Relaxed surfaces of TbNiB (P4/nmm)

Miller indices refer to the conventional cell with roughly a = 3.5 Å, c = 7.9 Å. A slab's termination, or an adsorbate's site, needn't be the most stable one. Unless it was free, the lattice is the bulk crystal's, which may come from another functional.

A (001) slab (4 B, 4 Ni and 4 Tb atoms, net moment 0.8 μB), relaxed in r2SCAN:
12
Lattice="3.4785 0 0 0 3.4785 0 0 0 27.9265" pbc="T T F"
Tb 2.609 2.609 7.746
B 0.87 0.87 8.912
Ni 2.609 0.87 10.046
Ni 0.87 2.609 10.046
B 2.609 2.609 11.137
Tb 0.87 0.87 12.382
Tb 2.609 2.609 15.544
B 0.87 0.87 16.789
Ni 2.609 0.87 17.88
Ni 0.87 2.609 17.88
B 2.609 2.609 19.015
Tb 0.87 0.87 20.181
